Relaxed structures from a DFT study of one Ta atom on free-standing monolayer 1H-WSe2 with O in place of one Se of the upper face

They can include metastable forms and reference structures, such as a clean host or a free molecule. Learned potentials proposed many of the starting structures, and made any amorphous part.

A slab (OSe53TaW27, net moment 1 μB), relaxed in r2SCAN+rVV10:
82
Lattice="14.8463 8.5715 0 -14.8463 8.5715 0 0 0 17" pbc="T T F"
Se -14.706 8.527 6.393
Se -1.693 2.886 6.643
Se 1.678 2.893 6.604
Se -11.459 8.572 6.598
Se 1.654 14.253 6.638
Se -9.864 5.702 6.675
Se -6.569 5.705 6.738
Se -0.012 5.721 6.701
Se 3.298 5.731 6.693
Se 6.612 5.727 6.732
Se -8.196 8.568 6.696
Se 1.624 8.581 6.719
Se 4.93 8.576 6.713
Se -9.86 11.441 6.672
Se -6.567 11.435 6.738
Se -0.031 11.445 6.738
Se 3.283 11.431 6.713
Se 6.606 11.433 6.726
Se -3.305 5.676 6.767
Se 9.91 5.735 6.789
Se -4.918 8.566 6.751
Se -1.659 8.57 6.751
Se 8.25 8.572 6.772
Se 9.886 11.392 6.778
Se -3.277 11.452 6.768
Se -1.696 14.354 6.796
Se 11.553 8.587 6.877
W -1.331 0.904 8.153
W -13.165 9.501 8.188
W 0.004 3.769 8.317
W 3.308 3.794 8.322
W -11.542 6.673 8.296
W -9.875 9.526 8.325
W 0.099 15.357 8.26
W -3.301 3.747 8.423
W -6.605 3.813 8.417
W -1.64 6.646 8.403
W -8.242 6.669 8.368
W -4.94 6.661 8.421
W 1.641 6.657 8.37
W 4.933 6.665 8.378
W 8.23 6.658 8.44
W -6.583 9.519 8.395
W -3.29 9.533 8.426
W -0.006 9.532 8.403
W 3.277 9.527 8.38
W 6.555 9.53 8.392
W -8.248 12.379 8.379
W -4.945 12.387 8.429
W -1.636 12.426 8.416
W 1.633 12.406 8.372
W 4.939 12.392 8.369
W 11.467 6.676 8.531
W 9.83 9.542 8.496
O -14.615 8.592 9.336
Se 1.651 2.771 9.943
Se -11.584 8.585 9.94
Se -1.565 2.665 10.014
Se 0.014 5.647 10.027
Se -9.925 5.741 10.01
Se 3.282 5.677 10.021
Se -8.264 8.574 10.031
Se -9.913 11.411 10.01
Se 3.281 11.45 10.035
Se 1.648 14.373 9.995
Se -4.968 2.882 10.121
Se -6.616 5.729 10.069
Se -3.276 5.676 10.074
Se 6.554 5.696 10.065
Se -4.944 8.573 10.083
Se -1.638 8.557 10.075
Se 1.641 8.558 10.05
Se 4.904 8.568 10.05
Se 8.118 8.574 10.096
Se -6.615 11.416 10.064
Se 6.561 11.443 10.058
Se -3.273 11.456 10.092
Se 0.009 11.457 10.067
Se -5.017 14.232 10.145
Se -1.557 14.472 10.163
Se 11.067 8.435 10.505
Ta 13.484 8.503 10.607

A slab (OSe53TaW27, net moment 3 μB), relaxed in r2SCAN+rVV10:
82
Lattice="14.8463 8.5715 0 -14.8463 8.5715 0 0 0 17" pbc="T T F"
Se -14.614 8.461 6.613
Se -11.244 8.415 6.707
Se 8.027 8.42 6.833
Se 1.586 2.754 6.944
Se -1.666 3.089 6.879
Se 6.511 5.626 6.937
Se -6.51 5.674 6.944
Se 3.247 5.663 6.939
Se 9.831 5.68 6.938
Se -3.278 5.938 6.861
Se -0.001 5.897 6.86
Se -8.132 8.526 6.921
Se 4.88 8.516 6.948
Se 11.373 8.478 6.894
Se 1.651 8.614 6.946
Se -9.917 11.374 6.915
Se -6.605 11.419 6.932
Se 3.344 11.401 6.919
Se 6.655 11.356 6.941
Se 0.024 11.472 6.935
Se 1.748 14.222 6.871
Se 5.09 14.179 6.893
Se -1.605 14.329 6.9
Se -4.915 8.637 6.954
Se -1.631 8.689 6.952
Se 9.987 11.351 7.019
Se -3.281 11.49 6.954
W -12.821 9.158 8.416
Ta -0.336 1.489 8.487
W -11.394 6.608 8.516
W 0.122 15.279 8.482
W 3.263 3.727 8.576
W -0.011 4.131 8.587
W -3.248 4.22 8.616
W -8.163 6.617 8.588
W 4.883 6.601 8.612
W 8.127 6.602 8.608
W -4.909 6.732 8.623
W 1.631 6.706 8.612
W -1.631 6.795 8.622
W 9.535 9.201 8.603
W -9.831 9.434 8.557
W 6.542 9.441 8.614
W -6.568 9.539 8.613
W 3.29 9.53 8.613
W -3.277 9.602 8.626
W 0.023 9.593 8.618
W 11.829 10.251 8.589
W -8.285 12.307 8.601
W 5.009 12.313 8.592
W 8.283 12.339 8.611
W -4.977 12.38 8.611
W 1.714 12.38 8.581
W -1.607 12.461 8.598
W -3.316 15.172 8.579
O -14.487 8.444 9.515
Se 1.548 2.635 10.114
Se -9.947 11.34 10.243
Se 9.992 11.344 10.197
Se 5.029 14.221 10.238
Se 1.721 14.326 10.192
Se -1.536 14.427 10.214
Se -1.626 3.02 10.288
Se 3.241 5.627 10.262
Se 6.512 5.616 10.279
Se -6.541 5.679 10.273
Se 9.855 5.695 10.262
Se -11.401 8.43 10.287
Se -8.193 8.528 10.257
Se 4.879 8.515 10.281
Se 11.408 8.474 10.275
Se -4.929 8.64 10.292
Se 1.654 8.611 10.286
Se -1.623 8.69 10.298
Se -6.615 11.424 10.287
Se 3.333 11.436 10.276
Se 6.638 11.372 10.272
Se -3.269 11.517 10.275
Se 0.039 11.509 10.266
Se -3.275 5.925 10.384
Se 0.009 5.862 10.358
Se 8.039 8.421 10.387

A slab (OSe53TaW27, net moment 3 μB), relaxed in r2SCAN+rVV10:
82
Lattice="14.8463 8.5715 0 -14.8463 8.5715 0 0 0 17" pbc="T T F"
Se -0.488 16.564 6.399
Se 1.873 3.536 6.621
Se -1.545 2.79 6.901
Ta 0.776 1.412 7.009
Se 0.012 5.925 7.012
Se 11.404 8.49 6.988
Se 5.006 2.892 7.113
Se -6.62 5.721 7.139
Se -3.285 5.715 7.081
Se -4.957 8.558 7.149
Se 9.895 11.418 7.075
Se -1.765 14.064 7.091
Se -5.008 14.23 7.133
Se 1.646 14.232 7.124
Se -9.952 5.749 7.18
Se 6.606 5.748 7.182
Se 3.414 5.908 7.159
Se -8.281 8.58 7.158
Se -1.656 8.612 7.16
Se 4.97 8.636 7.199
Se 8.215 8.573 7.156
Se 1.681 8.651 7.175
Se -6.599 11.414 7.165
Se -3.337 11.372 7.171
Se -0.001 11.406 7.18
Se 3.303 11.447 7.193
Se 6.59 11.449 7.165
Se -11.761 8.707 7.301
W 13.218 9.268 8.488
W 0.115 3.979 8.552
W -0.128 15.159 8.642
W -3.231 3.753 8.676
W 3.386 3.916 8.723
W -3.325 15.195 8.736
W -6.569 3.808 8.789
W 6.61 3.825 8.826
W -4.933 6.639 8.784
W -8.273 6.676 8.821
W -1.634 6.667 8.764
W 1.661 6.723 8.792
W 8.262 6.672 8.831
W -6.604 9.503 8.821
W -3.321 9.495 8.839
W 0.002 9.527 8.849
W 9.926 9.517 8.756
W -9.897 9.603 8.819
W -1.687 12.304 8.846
W -4.96 12.357 8.836
W 1.63 12.386 8.845
W 4.952 12.408 8.843
W 4.997 6.745 8.873
W 3.317 9.564 8.872
W 6.619 9.562 8.851
W 3.227 15.258 8.852
W -13.445 9.206 9.193
O -0.228 16.904 9.735
Se -1.475 2.693 10.149
Se 1.64 2.882 10.305
Se -4.841 2.856 10.397
Se -3.25 5.613 10.393
Se 0.012 5.68 10.41
Se 11.653 8.56 10.362
Se -1.672 14.281 10.427
Se 4.927 2.918 10.468
Se -9.93 5.742 10.497
Se -6.583 5.706 10.457
Se 3.308 5.744 10.468
Se 6.633 5.726 10.515
Se -4.961 8.515 10.485
Se -1.656 8.526 10.484
Se -8.265 8.585 10.481
Se 1.655 8.577 10.513
Se 4.982 8.63 10.547
Se 8.311 8.598 10.479
Se -6.608 11.408 10.496
Se -3.331 11.388 10.522
Se -0.007 11.418 10.522
Se 3.299 11.478 10.524
Se 6.642 11.473 10.497
Se -4.925 14.288 10.475
Se 1.522 14.346 10.454
Se -11.453 8.559 10.601

A slab (OSe53TaW27, net moment 3 μB), relaxed in r2SCAN+rVV10:
82
Lattice="14.8463 8.5715 0 -14.8463 8.5715 0 0 0 17" pbc="T T F"
Ta -1.705 1.004 5.953
Se -14.724 8.519 7.312
Se 1.7 2.861 7.631
Se -1.64 2.95 7.572
Se 11.489 8.545 7.575
Se -11.51 8.594 7.649
Se -1.612 14.268 7.632
Se 1.665 14.27 7.649
Se -4.953 2.878 7.67
Se -9.874 5.719 7.688
Se -6.585 5.73 7.711
Se -3.291 5.737 7.694
Se 0.032 5.745 7.676
Se 3.326 5.722 7.705
Se 6.617 5.722 7.712
Se -8.228 8.582 7.708
Se -4.932 8.582 7.72
Se -1.631 8.579 7.712
Se 1.675 8.582 7.714
Se 4.964 8.579 7.72
Se 8.248 8.581 7.695
Se -9.863 11.441 7.696
Se -6.579 11.429 7.714
Se -3.276 11.429 7.704
Se 0.023 11.42 7.696
Se 3.317 11.434 7.708
Se 6.608 11.437 7.711
Se -4.943 14.271 7.676
W -1.526 0.9 9.159
W 1.577 0.91 9.234
W 0.016 15.35 9.234
W -3.29 3.801 9.332
W 0.046 3.8 9.302
W 3.316 3.796 9.348
W -11.551 6.687 9.317
W 9.925 9.548 9.333
W -1.613 12.402 9.348
W -3.252 15.231 9.302
W -6.581 3.818 9.367
W -8.242 6.678 9.371
W -4.93 6.672 9.378
W -1.625 6.659 9.36
W 1.67 6.667 9.368
W 4.968 6.67 9.381
W 8.283 6.677 9.36
W -9.896 9.536 9.356
W -6.585 9.53 9.384
W -3.277 9.533 9.381
W 0.021 9.53 9.376
W 3.317 9.537 9.384
W 6.619 9.532 9.378
W -8.227 12.388 9.376
W -4.923 12.391 9.368
W 1.656 12.401 9.356
W 4.958 12.398 9.371
O 0.007 0.015 10.218
Se -1.584 2.75 10.907
Se 11.688 8.596 10.907
Se 1.626 2.772 10.965
Se -4.91 2.854 11.016
Se -9.92 5.746 11.019
Se -6.588 5.721 11.038
Se -3.267 5.687 11.023
Se 0.022 5.673 11.01
Se 3.309 5.692 11.032
Se 6.633 5.727 11.037
Se -11.634 8.591 10.97
Se -8.259 8.582 11.038
Se -4.928 8.577 11.047
Se -1.627 8.563 11.037
Se 1.667 8.57 11.043
Se 4.97 8.579 11.047
Se 8.303 8.585 11.024
Se -9.895 11.428 11.03
Se -6.572 11.442 11.043
Se 6.614 11.444 11.038
Se -3.259 11.459 11.032
Se 0.018 11.454 11.03
Se 3.301 11.461 11.038
Se -4.887 14.315 11.01
Se -1.571 14.376 10.965
Se 1.605 14.379 10.97
